Relaxed point defects in TiN6Re10V (P3m1)

Each is one defect in a periodic cell, named by the atoms that it adds and removes. Nearby atoms may have rearranged, and its site needn't be the most stable one. Unless it was free, the lattice is the bulk crystal's, which may come from another functional.

One N vacancy (N53Re90Ti9V9), relaxed in r2SCAN:
161
Lattice="-8.4475 0 0 4.2238 -7.3158 0 0 0 29.4734" pbc="T T T"
N -2.816 -6.503 1.394
N 0 -6.503 1.393
N 2.816 -6.503 1.393
N -4.223 -4.064 1.393
N -1.408 -4.064 1.393
N 1.408 -4.064 1.392
N -5.631 -1.626 1.393
N -2.816 -1.626 1.391
N 0 -1.626 1.393
Re -4.224 -5.69 2.771
Re -1.408 -5.69 2.771
Re 1.408 -5.69 2.771
Re -5.631 -3.251 2.771
Re -2.816 -3.251 2.77
Re 0 -3.251 2.771
Re -7.04 -0.813 2.771
Re -4.224 -0.813 2.77
Re -1.408 -0.813 2.77
Re -2.816 -6.503 4.855
Re 0 -6.503 4.855
Re 2.816 -6.503 4.855
Re -4.223 -4.065 4.855
Re -1.408 -4.065 4.855
Re 1.408 -4.064 4.854
Re -5.632 -1.625 4.855
Re -2.816 -1.626 4.855
Re 0 -1.625 4.855
N -4.224 -5.69 6.333
N -1.408 -5.69 6.333
N 1.408 -5.69 6.331
N -5.632 -3.251 6.331
N -2.816 -3.251 6.332
N 0 -3.251 6.331
N -7.04 -0.813 6.333
N -4.223 -0.813 6.332
N -1.408 -0.813 6.332
Re -2.816 -6.503 7.698
Re 0 -6.503 7.697
Re 2.815 -6.503 7.697
Re -4.224 -4.064 7.697
Re -1.408 -4.064 7.697
Re 1.408 -4.064 7.696
Re -5.631 -1.626 7.697
Re -2.816 -1.626 7.697
Re 0 -1.626 7.697
Re -4.224 -5.69 9.875
Re -1.407 -5.69 9.875
Re 1.408 -5.69 9.875
Re -5.632 -3.252 9.875
Re -2.816 -3.251 9.876
Re 0 -3.252 9.875
Re -7.04 -0.814 9.875
Re -4.223 -0.813 9.876
Re -1.408 -0.813 9.876
Re -2.816 -6.503 12.021
Re 0.001 -6.503 12.023
Re 2.815 -6.503 12.023
Re -4.224 -4.064 12.023
Re -1.408 -4.064 12.023
Re 1.408 -4.064 12.024
Re -5.631 -1.626 12.023
Re -2.816 -1.626 12.026
Re -0.001 -1.626 12.023
N -4.225 -5.69 13.407
N -1.407 -5.69 13.407
N 1.408 -5.689 13.411
N -5.632 -3.252 13.411
N -2.816 -3.252 13.415
N 0.001 -3.252 13.411
N -7.04 -0.814 13.407
N -4.224 -0.813 13.415
N -1.407 -0.813 13.415
V -2.816 -6.503 14.729
V 0 -6.5 14.735
V 2.815 -6.5 14.735
V -4.226 -4.065 14.735
V -1.405 -4.065 14.735
V 1.408 -4.064 14.738
V -5.634 -1.627 14.735
V -2.816 -1.626 14.741
V 0.002 -1.627 14.735
N -4.225 -5.69 16.015
N -1.407 -5.69 16.015
N 1.408 -5.686 16.023
N -5.635 -3.253 16.023
N -2.816 -3.253 16.034
N 0.003 -3.253 16.023
N -7.04 -0.814 16.015
N -4.225 -0.812 16.034
N -1.407 -0.812 16.034
Re -2.816 -6.503 17.444
Re -0.004 -6.505 17.452
Re 2.82 -6.505 17.452
Re -4.22 -4.067 17.452
Re -1.411 -4.067 17.452
Re 1.408 -4.064 17.475
Re -5.632 -1.622 17.452
Re -2.816 -1.626 17.464
Re 0.001 -1.622 17.452
Re -4.185 -5.713 19.53
Re -1.447 -5.713 19.53
Re 1.408 -5.697 19.525
Re -2.816 -3.271 19.519
Re -5.625 -3.248 19.525
Re -0.006 -3.248 19.525
Re -7.04 -0.768 19.53
Re -4.241 -0.803 19.519
Re -1.391 -0.803 19.519
N -0.043 -6.492 20.992
N 2.859 -6.492 20.992
N -4.212 -4.107 20.992
N -1.42 -4.107 20.992
N 1.408 -4.064 20.979
N -5.663 -1.594 20.992
N -2.816 -1.626 20.973
N 0.031 -1.594 20.992
Re -4.19 -5.709 22.347
Re -1.441 -5.709 22.347
Re 1.408 -5.693 22.343
Re -2.816 -3.266 22.341
Re -5.629 -3.25 22.343
Re -0.003 -3.25 22.343
Re -7.04 -0.774 22.347
Re -4.236 -0.806 22.341
Re -1.395 -0.806 22.341
Re -2.816 -6.503 24.499
Re -0.004 -6.497 24.504
Re 2.819 -6.497 24.504
Re -4.227 -4.071 24.504
Re -1.404 -4.071 24.504
Re 1.408 -4.064 24.473
Re -5.639 -1.626 24.504
Re -2.816 -1.626 24.484
Re 0.007 -1.626 24.504
Re -4.225 -5.689 26.68
Re -1.407 -5.689 26.68
Re 1.408 -5.688 26.679
Re -5.633 -3.252 26.679
Re -2.816 -3.251 26.668
Re 0.002 -3.252 26.679
Re -7.04 -0.814 26.68
Re -4.223 -0.813 26.668
Re -1.408 -0.813 26.668
N -2.816 -6.503 28.025
N 0 -6.502 28.017
N 2.816 -6.502 28.017
N -4.224 -4.064 28.017
N -1.407 -4.064 28.017
N 1.408 -4.064 28.012
N -5.632 -1.626 28.017
N -2.816 -1.626 28.007
N 0 -1.626 28.017
Ti -4.224 -5.69 29.462
Ti -1.408 -5.69 29.462
Ti 1.408 -5.691 29.461
Ti -5.63 -3.251 29.461
Ti -2.816 -3.251 29.458
Ti -0.001 -3.251 29.461
Ti -7.04 -0.813 29.462
Ti -4.223 -0.813 29.458
Ti -1.408 -0.813 29.458
